Relaxed crystal structures

KPdRhF6 (Pmmm), relaxed in r2SCAN:
{"group": "Pmmm", "cell": {"a": 4.1, "b": 5.761, "c": 5.969}, "sites": [["K", "1a", 0, 0, 0], ["Pd", "1d", 0.5, 0, 0.5], ["Rh", "1f", 0.5, 0.5, 0], ["F", "1c", 0, 0, 0.5], ["F", "1e", 0, 0.5, 0], ["F", "4v", 0.5, 0.2406, 0.2181]]}

KPdRhF6 (Pmmm), relaxed in HSE06:
{"group": "Pmmm", "cell": {"a": 4.098, "b": 5.791, "c": 6.003}, "sites": [["K", "1a", 0, 0, 0], ["Pd", "1d", 0.5, 0, 0.5], ["Rh", "1f", 0.5, 0.5, 0], ["F", "1c", 0, 0, 0.5], ["F", "1e", 0, 0.5, 0], ["F", "4v", 0.5, 0.2466, 0.2184]]}

KPdRhF6 (R3), relaxed in r2SCAN:
{"group": "R3", "cell": {"a": 5.83, "c": 13.838}, "sites": [["Rh", "3a", 0, 0, 0], ["Pd", "3a", 0, 0, 0.4997], ["K", "3a", 0, 0, 0.2495], ["F", "9b", 0.2266, 0.3156, 0.0811], ["F", "9b", 0.7802, 0.6844, 0.9185]]}

K2PdRhF6 (P4/m), relaxed in r2SCAN:
{"group": "P4/m", "cell": {"a": 5.959, "c": 4.259}, "sites": [["Pd", "1a", 0, 0, 0], ["Rh", "1c", 0.5, 0.5, 0], ["K", "2f", 0, 0.5, 0.5], ["F", "1b", 0, 0, 0.5], ["F", "1d", 0.5, 0.5, 0.5], ["F", "4j", 0.2165, 0.3136, 0]]}

K2PdRhF6 (I4/m), relaxed in r2SCAN:
{"group": "I4/m", "cell": {"a": 5.696, "c": 9.326}, "sites": [["Rh", "2a", 0, 0, 0], ["Pd", "2b", 0, 0, 0.5], ["K", "4d", 0, 0.5, 0.25], ["F", "4e", 0, 0, 0.2145], ["F", "8h", 0.1668, 0.3088, 0]]}

K2RhF4 (I4/mmm), relaxed in r2SCAN:
{"group": "I4/mmm", "cell": {"a": 4.31, "c": 12.67}, "sites": [["Rh", "2a", 0, 0, 0], ["K", "4e", 0, 0, 0.3624], ["F", "4c", 0, 0.5, 0], ["F", "4e", 0, 0, 0.1597]]}

KPdRhF6 (P4mm), relaxed in HSE06:
{"group": "P4mm", "cell": {"a": 4.095, "c": 8.481}, "sites": [["K", "1b", 0.5, 0.5, 0.24], ["Pd", "1a", 0, 0, -0.0043], ["Rh", "1a", 0, 0, 0.5132], ["F", "2c", 0.5, 0, 0.0284], ["F", "2c", 0.5, 0, 0.4967], ["F", "1a", 0, 0, 0.2794], ["F", "1a", 0, 0, 0.7403]]}

K2RhTe2 (Immm), relaxed in r2SCAN:
{"group": "Immm", "cell": {"a": 3.994, "b": 8.052, "c": 10.149}, "sites": [["Rh", "2a", 0, 0, 0], ["Te", "4h", 0.5, 0.2148, 0], ["K", "4j", 0, 0.5, 0.1969]]}
